Relaxed structures from a DFT study of these cases:
- an O vacancy near the interface of amorphous SiO2 on amorphous InGaZnO4 (model 2)
- an O vacancy with added H and F near the interface of amorphous SiO2 on amorphous InGaZnO4 (model 2)

They can include metastable forms and reference structures, such as a clean host or a free molecule. Learned potentials proposed many of the starting structures, and made any amorphous part.

A periodic cell (FGa20HIn20O149Si35Zn20, charge +2), relaxed in r2SCAN:
246
Lattice="11 0 0 0 11 0 0 0 26.7144" pbc="T T T"
In 10.99 9.018 0.03
In 8.412 5.866 0.13
O 3.476 9.071 0.072
Zn 9.024 1.162 0.235
O 6.995 1.5 0.19
Zn 10.722 3.53 0.616
O 7.224 4.006 0.588
O 6.639 6.942 0.731
Zn 5.867 0.207 0.927
O 6.745 9.506 0.911
O 9.732 10.525 0.977
Ga 2.533 10.499 1.081
Zn 2.681 7.557 1.2
O 9.711 7.763 1.243
Zn 2.366 2.523 1.719
O 3.929 6.229 1.727
O 4.219 0.026 1.778
O 9.569 2.407 1.843
O 1.464 9.14 1.817
O 1.03 4.051 2.032
O 9.08 5.328 2.118
O 1.613 0.822 2.159
In 8.469 9.202 2.206
Zn 10.568 0.683 2.427
Zn 10.703 6.562 2.351
In 7.886 3.44 2.574
In 5.704 6.647 2.595
O 3.498 3.275 3.03
O 1.463 6.801 2.989
In 2.804 5.203 3.188
O 6.608 1.991 3.369
O 7.457 7.632 3.436
Ga 4.564 10.234 3.434
O 8.953 10.766 3.518
Ga 1.678 8.554 3.629
O 6.744 5.06 3.661
O 3.577 8.707 3.726
In 0.024 3.523 3.761
Ga 8.484 5.985 3.836
O 6.353 10.17 3.801
Zn 4.823 2.353 4.033
Zn 1.92 0.769 4.215
Ga 7.404 0.631 4.347
O 0.169 1.573 4.298
O 9.136 4.05 4.408
O 10.04 6.761 4.438
O 3.849 0.583 4.483
O 4.418 6.197 4.477
O 0.95 9.95 4.636
Zn 10.081 0.029 5.145
O 1.53 4.573 5.1
Zn 6.889 8.659 5.101
Ga 5.737 5.101 5.335
Ga 3.744 7.647 5.511
O 8.597 1.285 5.637
O 4.588 3.583 5.647
O 1.845 7.72 5.586
In 0.291 6.278 6.036
O 5.026 8.957 6.017
Ga 2.768 3.542 6.127
O 6.685 6.736 6.115
O 8.308 9.549 6.097
O 6.117 0.962 6.32
O 2.397 1.72 6.354
In 8.972 3.196 6.373
In 4.272 0.021 6.493
O 7.033 4.224 6.453
Ga 1.12 9.418 6.466
O 10.964 10.883 6.94
O 9.576 5.289 7.069
O 4.028 6.613 7.176
Zn 7.8 0.37 7.258
Zn 6.079 2.694 7.276
O 10.839 2.953 7.33
Ga 7.791 5.82 7.282
O 2.695 9.813 7.319
Ga 0.843 1.428 7.376
O 10.912 8.251 7.447
Zn 5.633 7.719 7.504
Ga 9.128 8.855 7.535
O 2.816 3.989 7.92
O 8.021 2.262 8.165
O 1.097 6.032 8.179
Ga 2.971 5.793 8.401
O 8.329 7.414 8.377
Zn 10.888 4.488 8.485
O 4.383 0.539 8.605
Zn 3.273 2.296 8.822
O 8.45 10.157 8.755
O 7.141 5.369 9.02
O 1.528 1.409 9.091
O 5.35 3.031 9.078
O 5.512 8.713 9.075
Ga 0.677 7.71 9.194
In 3.601 9.581 9.175
O 2.615 7.615 9.663
Ga 8.579 2.696 9.844
Ga 8.71 6.176 9.829
Ga 5.751 4.623 9.899
Zn 9.949 10.637 9.929
O 9.505 4.388 10.047
O 0.504 9.459 9.993
O 3.979 5.369 10.088
In 7.196 9.025 10.201
In 5.34 1.203 10.34
O 10.456 6.866 10.318
O 9.936 1.545 10.359
Ga 0.696 2.089 10.567
O 3.549 2.296 10.936
O 1.242 3.858 10.896
O 7.253 2.112 11.083
O 3.53 10.469 11.078
O 7.937 7.214 11.175
Ga 3.108 4.109 11.336
Ga 3.494 7.066 11.296
O 6.183 10.546 11.397
Zn 10.969 5.18 11.509
O 8.864 9.806 11.475
O 6.317 4.79 11.671
In 1.549 10.058 11.682
O 5.17 7.741 11.847
O 1.097 1.109 12.052
In 9.685 8.048 12.315
In 7.814 0.471 12.39
O 2.718 5.694 12.364
O 2.661 8.315 12.473
Zn 6.096 3.21 12.641
In 6.657 6.547 12.743
In 4.498 9.564 12.742
O 4.124 3.543 12.974
O 10.754 6.386 12.958
In 2.734 1.782 13.116
O 0.333 9.264 13.318
Zn 1.419 7.117 13.462
O 6.344 1.646 13.616
H 9.958 2.3 13.711
O 10.085 3.273 13.768
O 8.138 7.667 13.803
O 2.506 10.723 13.808
O 9.136 0.698 13.887
F 8.212 4.984 14.089
In 3.502 5.046 14.281
O 5.516 10.34 14.327
O 5.377 6.232 14.441
Si 1.202 10.018 14.517
O 2.214 3.122 14.712
Si 5.655 0.841 14.865
Si 9.185 3.974 14.909
O 4.173 1.522 15.157
O 2.262 6.463 15.195
Si 9.619 10.971 15.235
O 0.241 0.061 15.263
Si 8.253 8.076 15.38
O 9.062 9.459 15.378
O 8.098 3.011 15.597
O 1.63 8.925 15.615
O 4.147 8.195 15.714
Si 5.421 7.204 15.779
Si 3.196 2.616 15.89
O 6.721 8.121 15.901
O 10.023 4.755 16.04
Si 2.63 7.774 16.116
O 6.517 1.045 16.223
O 4.102 3.984 16.196
O 8.996 7.054 16.365
O 9.125 0.759 16.545
Si 7.904 1.785 16.654
O 5.251 6.195 17.03
O 2.478 2.074 17.174
Si 9.479 5.77 17.21
Si 4.769 4.741 17.516
O 2.534 7.59 17.696
O 5.976 3.856 18.031
O 8.289 5.033 18.022
O 7.982 2.36 18.153
O 0.472 0.837 18.346
O 10.58 6.235 18.278
Si 1.75 1.825 18.59
O 3.639 4.822 18.635
Si 7.465 3.799 18.669
O 1.264 3.222 19.231
Si 2.59 7.936 19.285
O 9.823 9.764 19.325
O 2.86 1.099 19.522
Si 10.748 0.088 19.595
O 3.034 9.458 19.553
Si 10.873 6.584 19.847
O 1.148 7.568 19.889
O 3.656 7.003 20.041
Si 3.794 5.408 20.157
O 7.45 3.853 20.271
O 9.826 1.158 20.401
Si 2.574 10.762 20.404
O 0.127 5.167 20.607
O 9.694 7.442 20.558
O 0.978 10.66 20.577
Si 1.226 3.97 20.675
O 5.261 5.16 20.707
Si 9.269 9 20.691
O 2.653 4.668 21.011
O 7.676 9.057 21.023
Si 6.475 4.416 21.446
O 0.975 2.817 21.779
O 3.257 10.919 21.839
O 7.718 0.552 21.946
Si 9.337 0.612 21.855
O 9.82 10.014 21.889
O 5.835 3.192 22.283
O 5.58 9.902 22.285
Si 7.173 10.029 22.251
O 7.241 5.476 22.355
O 9.998 1.542 22.991
Si 4.357 10.684 22.985
Si 0.438 2.264 23.196
O 9.563 4.996 23.438
O 8.759 7.418 23.395
O 4.945 1.064 23.589
Si 8.209 5.895 23.578
Si 5.316 2.626 23.685
O 7.773 9.746 23.739
O 1.36 1.221 24.048
O 3.941 3.354 24.216
O 0.455 3.496 24.225
O 3.717 9.837 24.199
O 0.905 6.014 24.288
Si 8.817 8.688 24.397
Si 10.742 4.901 24.512
O 6.473 2.907 24.797
O 3.216 7.3 24.804
O 10.264 9.189 24.833
O 7.533 5.674 24.998
Si 3.944 8.671 25.291
Si 2.033 6.358 25.393
O 5.545 8.423 25.407
Si 1.181 1.269 25.669
Si 3.447 3.519 25.742
O 8.116 8.225 25.817
O 2.711 4.942 25.941
O 10.217 4.919 26.071
O 10.77 1.849 26.217
O 2.374 2.342 26.282
O 1.485 10.803 26.274
Si 6.367 2.965 26.414
Si 6.671 8.288 26.532
O 1.293 7.15 26.6
O 4.747 3.191 26.707

A periodic cell (FGa20HIn20O149Si35Zn20, charge +2), relaxed in r2SCAN:
246
Lattice="11 0 0 0 11 0 0 0 26.7144" pbc="T T T"
In 10.97 9.023 0.04
In 8.415 5.824 0.108
Zn 9.012 1.162 0.222
O 6.983 1.483 0.171
O 3.526 9.029 0.172
Zn 10.733 3.517 0.585
O 7.238 3.978 0.557
O 6.703 6.919 0.749
Zn 5.862 0.179 0.907
O 6.751 9.489 0.905
O 9.709 10.534 0.976
Ga 2.529 10.493 1.074
Zn 2.65 7.541 1.226
O 9.703 7.788 1.269
Zn 2.362 2.521 1.685
O 3.935 6.206 1.675
O 4.204 0.074 1.759
O 9.577 2.417 1.838
O 1.417 9.165 1.804
O 1.035 4.062 1.991
O 1.585 0.828 2.128
O 9.087 5.317 2.108
In 8.461 9.22 2.233
Zn 10.696 6.557 2.329
Zn 10.547 0.686 2.418
In 7.883 3.434 2.567
In 5.699 6.636 2.567
O 1.466 6.813 2.941
O 3.468 3.264 3.019
In 2.799 5.201 3.136
O 6.606 2.002 3.378
O 7.445 7.632 3.435
Ga 4.552 10.251 3.4
O 8.94 10.797 3.533
O 6.745 5.056 3.63
Ga 1.618 8.572 3.608
In 0.006 3.543 3.708
O 3.527 8.742 3.683
Ga 8.478 5.985 3.819
O 6.342 10.186 3.752
Zn 4.817 2.368 4.004
Zn 1.911 0.766 4.143
O 0.204 1.619 4.317
Ga 7.37 0.645 4.394
O 9.137 4.052 4.406
O 4.418 6.216 4.401
O 10.03 6.768 4.422
O 3.818 0.599 4.456
O 0.899 9.983 4.607
O 1.5 4.606 5.048
Zn 10.104 0.084 5.137
Zn 6.869 8.663 5.066
Ga 5.729 5.11 5.296
Ga 3.708 7.673 5.417
O 1.79 7.754 5.523
O 4.574 3.615 5.6
O 8.618 1.29 5.659
O 5.023 8.964 5.937
In 0.267 6.293 6.026
Ga 2.755 3.628 6.069
O 6.659 6.698 6.106
O 8.267 9.539 6.09
O 6.147 0.941 6.23
In 9 3.194 6.38
O 7.037 4.187 6.394
Ga 1.085 9.435 6.436
In 4.295 10.995 6.428
O 2.479 1.8 6.46
O 10.991 10.925 6.949
O 3.961 6.656 7.025
O 9.561 5.273 7.08
Zn 6.107 2.67 7.23
O 2.681 9.836 7.239
Zn 7.815 0.353 7.263
Ga 7.751 5.762 7.276
Ga 0.893 1.435 7.416
O 10.838 2.925 7.396
Zn 5.568 7.703 7.438
O 10.866 8.283 7.434
Ga 9.062 8.802 7.519
O 2.773 4.11 7.849
O 1.062 6.076 8.133
O 7.975 2.236 8.179
Ga 2.965 5.91 8.345
O 8.247 7.37 8.37
O 4.386 0.534 8.504
Zn 3.335 2.358 8.505
Zn 10.942 4.5 8.469
O 8.403 10.1 8.747
O 5.253 3.024 8.973
O 7.193 5.192 9.009
O 5.431 8.668 9.019
O 1.674 1.459 9.131
In 3.543 9.601 9.113
Ga 0.655 7.742 9.181
O 2.567 7.684 9.555
Ga 5.643 4.635 9.838
O 4.133 5.691 9.836
Ga 8.698 6.104 9.794
Ga 8.56 2.665 9.851
Zn 9.898 10.568 9.917
O 0.495 9.484 10.022
O 9.537 4.333 10.077
O 9.933 1.49 10.244
In 7.125 8.909 10.151
In 5.224 1.184 10.282
O 10.421 6.86 10.269
Ga 0.668 2.031 10.538
O 1.255 3.783 10.87
O 3.516 10.611 10.971
Ga 3.675 7.054 11.141
O 7.931 7.132 11.142
O 7.262 2.058 11.152
O 6.158 10.528 11.205
O 4.302 2.698 11.435
Zn 10.888 5.039 11.493
O 8.841 9.699 11.459
O 6.192 4.852 11.628
In 1.582 10.116 11.687
Ga 2.902 3.845 11.757
O 5.271 7.907 11.845
O 0.981 1.106 12.081
In 9.714 7.923 12.235
In 7.73 0.28 12.321
Zn 6.015 3.135 12.334
O 3.098 5.651 12.306
O 2.725 8.291 12.26
In 6.627 6.551 12.709
In 4.431 9.721 12.684
O 10.855 6.287 12.883
Zn 1.511 7.117 13.263
O 0.363 9.037 13.293
O 2.655 3.407 13.533
O 10.383 3.262 13.813
O 8.175 7.587 13.77
O 2.472 10.539 13.754
O 5.717 10.955 13.844
In 1.058 2.049 13.925
O 8.725 0.635 13.992
F 8.389 4.863 13.996
O 6.158 2.549 14.156
In 3.465 5.096 14.374
O 5.341 6.215 14.407
Si 1.174 9.885 14.456
H 6.985 2.875 14.617
O 0.131 0.075 14.896
Si 5.621 1.138 14.938
Si 9.416 3.944 14.859
O 2.213 6.579 15.131
Si 9.506 10.915 15.177
Si 8.241 8.017 15.339
O 4.128 1.431 15.427
O 9.105 9.373 15.395
O 8.27 2.982 15.561
O 4.118 8.266 15.614
Si 5.369 7.229 15.715
O 1.651 2.43 15.808
O 6.676 8.15 15.778
O 1.527 9.007 15.752
O 10.101 4.765 16.069
Si 2.599 7.853 16.093
O 6.638 1.064 16.195
O 3.918 3.967 16.211
Si 3.154 2.416 16.268
O 8.897 6.991 16.364
O 9.239 0.712 16.557
Si 8.035 1.768 16.654
O 5.152 6.207 16.947
Si 9.485 5.755 17.212
Si 4.707 4.743 17.479
O 2.619 7.627 17.668
O 3.175 2.029 17.812
O 5.977 3.877 17.893
O 8.306 5.016 18.026
O 8.02 2.37 18.134
O 10.568 6.289 18.264
O 0.74 0.859 18.476
Si 7.434 3.798 18.621
O 3.673 4.883 18.676
Si 1.994 1.848 18.9
O 1.376 3.278 19.323
Si 2.623 8.005 19.252
O 9.841 9.845 19.3
O 3.027 9.541 19.519
Si 10.842 0.108 19.62
Si 10.89 6.649 19.822
O 1.175 7.616 19.826
O 3.694 7.102 20.034
O 2.845 1.161 20.095
O 7.373 3.83 20.218
Si 3.827 5.51 20.179
O 9.921 1.203 20.405
O 9.72 7.516 20.534
O 0.151 5.246 20.601
Si 2.54 10.659 20.604
Si 1.272 4.076 20.731
O 5.297 5.277 20.718
Si 9.28 9.068 20.662
O 0.944 10.525 20.665
O 7.684 9.117 20.994
O 2.686 4.806 21.067
Si 6.48 4.458 21.423
Si 9.367 0.666 21.844
O 0.992 2.944 21.846
O 7.744 0.606 21.936
O 9.803 10.059 21.89
O 3.152 10.512 22.059
O 5.806 3.27 22.273
O 7.324 5.481 22.3
O 5.622 9.928 22.336
Si 7.213 10.075 22.251
O 10.014 1.596 22.988
Si 4.381 10.641 23.072
Si 0.452 2.315 23.222
O 9.607 5.011 23.43
O 8.783 7.435 23.381
O 4.856 1.13 23.458
Si 8.248 5.906 23.552
Si 5.277 2.663 23.651
O 7.811 9.775 23.737
O 1.372 1.242 24.039
O 3.923 3.4 24.212
O 0.468 3.507 24.299
O 0.925 6.035 24.279
Si 8.845 8.702 24.387
O 3.885 9.94 24.43
Si 10.766 4.926 24.522
O 6.442 2.874 24.773
O 3.199 7.357 24.811
O 10.291 9.202 24.828
O 7.552 5.665 24.961
Si 2.035 6.389 25.397
O 5.569 8.303 25.445
Si 3.991 8.655 25.385
Si 1.197 1.266 25.661
Si 3.442 3.547 25.742
O 8.151 8.223 25.806
O 2.715 4.974 25.947
O 10.235 4.947 26.078
O 10.778 1.823 26.22
O 1.522 10.798 26.249
O 2.374 2.361 26.277
Si 6.357 2.947 26.39
Si 6.719 8.257 26.542
O 1.278 7.165 26.6
O 4.746 3.206 26.699

A periodic cell (FGa20HIn20O149Si35Zn20, charge +2), relaxed in r2SCAN:
246
Lattice="11 0 0 0 11 0 0 0 26.7144" pbc="T T T"
In 10.992 9.03 0.035
In 8.435 5.828 0.104
Zn 9.028 1.162 0.224
O 6.998 1.484 0.176
O 3.534 9.034 0.163
Zn 10.745 3.515 0.584
O 7.247 3.986 0.553
O 6.721 6.925 0.745
Zn 5.881 0.182 0.922
O 6.774 9.493 0.898
O 9.736 10.537 0.976
Ga 2.545 10.503 1.085
Zn 2.663 7.549 1.227
O 9.72 7.785 1.252
Zn 2.369 2.531 1.698
O 3.947 6.219 1.689
O 4.224 0.063 1.766
O 9.579 2.42 1.817
O 1.434 9.167 1.805
O 1.043 4.076 1.992
O 1.615 0.834 2.145
O 9.1 5.326 2.101
In 8.482 9.214 2.223
Zn 10.716 6.562 2.322
Zn 10.572 0.696 2.417
In 7.896 3.442 2.558
In 5.713 6.655 2.566
O 3.476 3.281 3.03
O 1.476 6.824 2.96
In 2.813 5.218 3.158
O 6.614 2.004 3.351
O 7.458 7.641 3.439
Ga 4.56 10.251 3.417
O 8.947 10.785 3.523
O 6.75 5.07 3.625
Ga 1.632 8.589 3.614
In 0.027 3.562 3.716
O 3.538 8.741 3.694
Ga 8.491 5.996 3.81
O 6.353 10.177 3.75
Zn 4.83 2.368 3.989
Zn 1.92 0.812 4.202
O 0.17 1.62 4.268
Ga 7.38 0.643 4.359
O 9.148 4.074 4.39
O 4.418 6.23 4.425
O 10.043 6.783 4.414
O 3.848 0.609 4.454
O 0.919 9.998 4.615
Zn 10.097 0.093 5.128
O 1.521 4.608 5.069
Zn 6.869 8.68 5.082
Ga 5.735 5.135 5.291
Ga 3.716 7.693 5.441
O 8.606 1.313 5.619
O 4.596 3.611 5.611
O 1.8 7.769 5.55
In 0.276 6.308 6.019
O 5.006 9.001 5.962
Ga 2.768 3.572 6.078
O 6.645 6.746 6.109
O 8.263 9.575 6.11
O 6.134 0.953 6.223
O 2.392 1.755 6.309
In 9.001 3.213 6.351
O 7.056 4.24 6.38
Ga 1.088 9.459 6.444
In 4.261 0.06 6.461
O 10.964 10.936 6.938
Zn 6.081 2.706 7.132
O 9.561 5.308 7.066
O 3.966 6.682 7.073
Zn 7.804 0.379 7.235
Ga 7.749 5.81 7.266
O 2.666 9.877 7.278
Ga 0.886 1.45 7.39
O 10.843 2.955 7.362
Zn 5.57 7.754 7.461
O 10.874 8.305 7.452
Ga 9.077 8.863 7.541
O 2.784 4.06 7.855
O 8.012 2.252 8.115
O 1.074 6.09 8.168
Ga 2.954 5.864 8.327
Zn 10.915 4.521 8.447
O 8.264 7.412 8.35
O 4.381 0.598 8.556
Zn 3.312 2.466 8.848
O 8.376 10.14 8.777
O 5.406 3.075 8.905
O 7.111 5.324 9.02
O 5.433 8.739 9.035
O 1.617 1.451 9.102
In 3.548 9.68 9.146
Ga 0.64 7.777 9.189
O 2.535 7.769 9.634
Ga 8.577 2.706 9.773
Ga 5.6 4.653 9.819
Ga 8.657 6.171 9.772
O 4.025 5.643 9.889
O 9.477 4.397 10.018
Zn 9.827 10.623 9.99
O 0.378 9.477 10.08
In 5.367 1.306 10.242
In 7.092 8.999 10.195
O 9.916 1.54 10.258
O 10.392 6.893 10.275
Ga 0.658 2.054 10.523
O 3.85 2.66 10.837
O 1.148 3.835 10.856
O 3.434 10.569 11.035
O 7.304 2.128 11.087
O 7.89 7.169 11.147
Ga 3.564 7.098 11.154
O 6.092 10.617 11.301
Zn 10.879 5.185 11.377
O 8.732 9.755 11.537
Ga 2.869 3.959 11.603
O 6.016 4.804 11.69
In 1.517 10.078 11.704
O 5.203 7.877 11.78
O 0.913 1.091 12.056
O 2.949 5.707 12.315
In 9.663 7.967 12.263
In 7.651 0.384 12.443
O 2.683 8.321 12.412
Zn 6.343 3.214 12.501
In 6.56 6.572 12.671
In 4.423 9.682 12.666
O 10.809 6.313 12.882
Zn 1.485 7.056 13.324
O 0.273 9.115 13.306
O 2.941 3.326 13.351
O 6.289 1.793 13.63
O 8.152 7.445 13.786
In 1.552 1.795 13.859
H 9.833 1.958 13.874
F 8.536 4.598 13.887
O 2.315 10.69 13.858
O 8.957 0.612 13.967
O 10.362 2.797 14.068
O 5.571 10.435 14.181
In 3.499 5.029 14.335
O 5.343 6.176 14.401
Si 1.088 9.859 14.527
Si 5.605 0.91 14.838
Si 9.388 3.765 14.978
O 2.217 6.434 15.164
O 0.122 10.983 15.185
O 4.152 1.489 15.268
Si 8.219 7.917 15.343
O 9.053 9.291 15.344
Si 9.5 10.832 15.273
O 4.09 8.183 15.614
O 1.779 2.613 15.674
O 8.244 2.912 15.7
Si 5.365 7.193 15.716
O 1.512 8.847 15.688
O 6.676 8.094 15.801
O 10.162 4.704 16.018
Si 2.594 7.733 16.096
O 6.524 1.01 16.171
Si 3.255 2.442 16.222
O 4.043 3.954 16.204
O 8.882 6.885 16.364
O 9.068 0.57 16.63
Si 7.899 1.673 16.705
O 5.192 6.198 16.97
Si 9.541 5.673 17.199
Si 4.764 4.738 17.499
O 3.185 1.951 17.728
O 2.604 7.561 17.676
O 6.029 3.902 17.956
O 8.443 4.849 18.037
O 7.896 2.227 18.209
O 10.621 6.258 18.225
O 0.76 0.815 18.433
Si 7.477 3.719 18.668
O 3.686 4.844 18.66
Si 2.024 1.795 18.848
O 1.418 3.227 19.282
Si 2.638 7.953 19.256
O 9.875 9.796 19.277
O 3.054 9.488 19.509
Si 10.868 0.068 19.59
Si 10.912 6.601 19.801
O 1.193 7.574 19.844
O 2.893 1.113 20.027
O 3.713 7.053 20.032
Si 3.846 5.46 20.17
O 7.44 3.814 20.261
O 9.948 1.165 20.37
O 9.73 7.466 20.498
O 0.169 5.185 20.557
Si 9.303 9.025 20.64
O 0.978 10.504 20.635
Si 2.575 10.627 20.575
Si 1.295 4.019 20.697
O 5.321 5.223 20.694
O 2.702 4.753 21.05
O 7.708 9.081 20.978
Si 6.507 4.443 21.436
Si 9.394 0.631 21.811
O 1.015 2.885 21.809
O 7.772 0.576 21.892
O 9.833 10.023 21.859
O 3.182 10.515 22.035
Si 7.236 10.052 22.226
O 5.832 3.256 22.283
O 7.318 5.496 22.309
O 5.644 9.912 22.317
O 10.039 1.559 22.958
Si 4.406 10.627 23.058
Si 0.471 2.286 23.201
O 9.615 5.009 23.416
O 8.808 7.434 23.374
O 4.887 1.111 23.456
Si 8.262 5.91 23.55
Si 5.296 2.647 23.657
O 7.837 9.772 23.715
O 1.39 1.229 24.037
O 3.938 3.38 24.213
O 0.478 3.498 24.253
O 0.938 6.025 24.278
Si 8.867 8.704 24.379
O 3.894 9.921 24.406
Si 10.778 4.913 24.505
O 6.459 2.867 24.778
O 3.212 7.348 24.813
O 10.311 9.205 24.822
O 7.57 5.672 24.961
Si 2.047 6.381 25.399
O 5.581 8.305 25.443
Si 4.002 8.65 25.381
Si 1.211 1.264 25.66
Si 3.457 3.539 25.743
O 8.164 8.23 25.794
O 2.732 4.967 25.944
O 10.247 4.929 26.061
O 10.791 1.827 26.206
O 2.384 2.359 26.276
O 1.536 10.799 26.257
Si 6.371 2.945 26.396
Si 6.735 8.262 26.536
O 1.291 7.157 26.602
O 4.759 3.2 26.701

A periodic cell (FGa20HIn20O149Si35Zn20, charge +2), relaxed in r2SCAN:
246
Lattice="11 0 0 0 11 0 0 0 26.7144" pbc="T T T"
In 0.006 9.021 0.013
In 8.387 5.845 0.077
O 3.476 9.073 0.075
Zn 9.04 1.16 0.21
O 7.004 1.48 0.152
O 7.246 3.986 0.544
Zn 10.721 3.538 0.608
O 6.635 6.928 0.724
Zn 5.878 0.2 0.918
O 6.763 9.496 0.906
O 9.749 10.527 0.954
Ga 2.546 10.51 1.077
Zn 2.685 7.557 1.2
O 9.743 7.766 1.237
Zn 2.383 2.553 1.686
O 3.941 6.239 1.742
O 4.238 0.013 1.785
O 9.568 2.401 1.822
O 1.469 9.155 1.815
O 1.028 4.064 2.027
O 1.638 0.847 2.145
O 9.062 5.338 2.095
In 8.496 9.185 2.185
Zn 10.718 6.539 2.33
Zn 10.592 0.69 2.402
In 7.895 3.451 2.548
In 5.719 6.648 2.606
O 3.516 3.288 3.009
O 1.476 6.809 2.986
In 2.825 5.215 3.209
O 6.617 1.996 3.341
O 7.467 7.633 3.444
Ga 4.575 10.238 3.452
O 8.992 10.749 3.49
Ga 1.672 8.566 3.626
O 6.756 5.062 3.685
O 3.569 8.721 3.746
In 0.052 3.523 3.773
Ga 8.496 5.984 3.831
O 6.368 10.173 3.813
Zn 4.832 2.365 4.043
Zn 1.939 0.778 4.209
Ga 7.455 0.628 4.261
O 0.179 1.566 4.287
O 9.148 4.038 4.39
O 10.06 6.738 4.432
O 3.867 0.592 4.495
O 4.444 6.222 4.495
O 0.96 9.953 4.654
Zn 10.102 0.012 5.148
O 1.538 4.588 5.117
Zn 6.894 8.655 5.115
Ga 5.75 5.11 5.366
Ga 3.736 7.662 5.518
O 8.587 1.256 5.606
O 4.582 3.61 5.631
O 1.832 7.721 5.608
O 5.03 8.964 6.022
In 0.282 6.283 6.062
O 8.362 9.49 6.077
Ga 2.785 3.566 6.151
O 6.705 6.736 6.194
O 2.424 1.736 6.348
In 8.967 3.185 6.339
O 6.097 1.004 6.398
In 4.271 0.057 6.53
O 7.022 4.228 6.502
Ga 1.136 9.411 6.493
O 10.988 10.881 6.957
O 9.565 5.282 7.08
Zn 7.785 0.354 7.226
O 3.984 6.608 7.188
O 10.86 2.942 7.278
O 2.713 9.822 7.344
Ga 0.879 1.428 7.375
Zn 6.112 2.703 7.389
Ga 7.777 5.789 7.378
Zn 5.587 7.703 7.508
O 10.934 8.238 7.508
Ga 9.145 8.82 7.544
O 2.825 4.011 7.948
O 8.058 2.286 8.113
O 1.063 6.017 8.284
Zn 10.894 4.446 8.452
Ga 2.971 5.803 8.466
O 8.407 7.387 8.498
O 4.417 0.553 8.676
O 8.45 10.157 8.702
Zn 3.34 2.327 8.852
O 1.619 1.414 9.067
O 7.145 5.338 9.144
O 5.498 8.676 9.083
O 5.326 3.057 9.173
In 3.615 9.607 9.207
Ga 0.676 7.685 9.287
O 2.62 7.585 9.671
Ga 8.63 2.665 9.796
Ga 8.721 6.133 9.938
Zn 9.961 10.644 9.875
O 0.493 9.432 10.048
O 9.56 4.39 10.055
Ga 5.813 4.557 10.129
In 7.215 9.002 10.139
O 10.033 1.551 10.209
O 4.003 5.347 10.21
In 5.342 1.241 10.46
Ga 0.771 2.062 10.544
O 10.527 6.863 10.613
O 7.316 2.025 10.938
O 1.313 3.819 10.898
O 3.554 2.272 11.089
O 3.481 10.466 11.108
Ga 3.433 7.018 11.317
O 7.941 7.195 11.253
Ga 3.145 4.102 11.447
O 8.85 9.805 11.374
O 6.153 10.452 11.358
Zn 0.029 5.094 11.489
O 5.115 7.674 11.827
In 1.514 10.056 11.753
O 6.396 4.69 11.89
O 1.084 1.098 12.05
In 7.752 0.478 12.287
In 9.601 8.12 12.346
O 2.522 5.713 12.405
O 2.612 8.306 12.463
In 4.516 9.518 12.67
In 6.61 6.571 12.79
In 2.736 1.751 13.134
O 4.143 3.676 13.085
O 10.629 6.201 13.3
O 6.048 1.448 13.363
Zn 6.223 3.414 13.409
O 0.256 9.077 13.418
O 9.287 0.752 13.507
O 10.297 3.724 13.451
Zn 1.385 7.202 13.522
H 10.007 2.818 13.662
F 8.316 5.333 13.832
O 8.052 7.928 13.828
O 2.322 10.679 13.843
Si 9.86 5.072 14.235
In 3.404 5.118 14.333
O 5.33 10.218 14.377
O 5.278 6.354 14.45
Si 1.053 10 14.602
O 2.101 3.113 14.682
Si 5.517 0.758 14.762
Si 9.476 0.283 15.03
O 4.055 1.521 15.087
O 7.195 3.379 15.109
O 2.144 6.521 15.249
O 0.064 0.06 15.262
Si 8.111 8.399 15.402
O 8.663 9.91 15.407
O 4.01 8.281 15.745
O 10.006 5.143 15.825
Si 5.296 7.305 15.8
O 1.478 8.966 15.758
O 9.039 1.514 15.937
Si 3.085 2.613 15.86
O 6.461 1.044 16.037
O 6.616 8.18 15.977
Si 7.603 2.241 16.167
O 3.941 4.006 16.213
Si 2.522 7.827 16.195
O 9.047 7.448 16.318
O 5.029 6.277 17.014
O 2.395 2.022 17.14
Si 9.396 6.055 17.077
Si 4.587 4.82 17.513
O 7.88 2.707 17.709
O 8.133 5.328 17.779
O 2.471 7.585 17.764
O 5.827 4.027 18.055
O 10.49 6.326 18.222
O 0.393 0.81 18.343
Si 7.388 4.035 18.455
Si 1.678 1.796 18.567
O 3.479 4.878 18.654
O 1.208 3.201 19.2
O 9.772 9.748 19.336
Si 2.523 7.931 19.353
O 2.795 1.085 19.503
Si 10.685 0.078 19.61
O 2.974 9.452 19.604
Si 10.791 6.591 19.809
O 1.066 7.57 19.922
O 7.461 4.011 20.072
O 3.577 7.002 20.13
Si 3.71 5.401 20.192
O 9.75 1.142 20.408
Si 2.516 10.773 20.423
O 0.047 5.15 20.517
O 9.609 7.423 20.546
Si 1.146 3.956 20.638
O 0.919 10.679 20.601
O 5.185 5.123 20.707
Si 9.207 8.985 20.698
O 2.564 4.647 21.032
O 7.616 9.048 21.03
Si 6.502 4.441 21.332
O 0.874 2.805 21.742
O 3.213 10.946 21.85
Si 9.283 0.596 21.87
O 9.765 9.996 21.897
O 7.666 0.537 21.974
O 5.954 3.186 22.208
O 7.269 5.496 22.258
O 5.529 9.884 22.29
Si 7.123 10.012 22.267
O 9.954 1.521 23.006
Si 4.332 10.712 22.979
Si 0.393 2.257 23.179
O 9.566 5.003 23.404
O 8.758 7.419 23.37
O 4.958 1.098 23.522
Si 8.202 5.893 23.519
Si 5.38 2.649 23.608
O 7.728 9.72 23.752
O 1.34 1.222 24.017
O 4.01 3.395 24.148
O 0.441 3.497 24.2
O 3.718 9.896 24.23
O 0.904 6.017 24.276
Si 8.803 8.677 24.389
Si 10.737 4.906 24.488
O 6.522 2.891 24.747
O 3.203 7.339 24.772
O 10.244 9.192 24.827
O 7.51 5.659 24.932
Si 3.94 8.696 25.287
Si 2.045 6.367 25.367
O 5.539 8.429 25.408
Si 1.2 1.282 25.643
Si 3.486 3.53 25.672
O 8.113 8.183 25.808
O 2.752 4.955 25.885
O 10.206 4.92 26.047
O 10.795 1.861 26.21
O 2.404 2.361 26.221
O 1.506 10.819 26.261
Si 6.391 2.946 26.361
Si 6.668 8.277 26.528
O 4.775 3.188 26.646
O 1.309 7.143 26.589
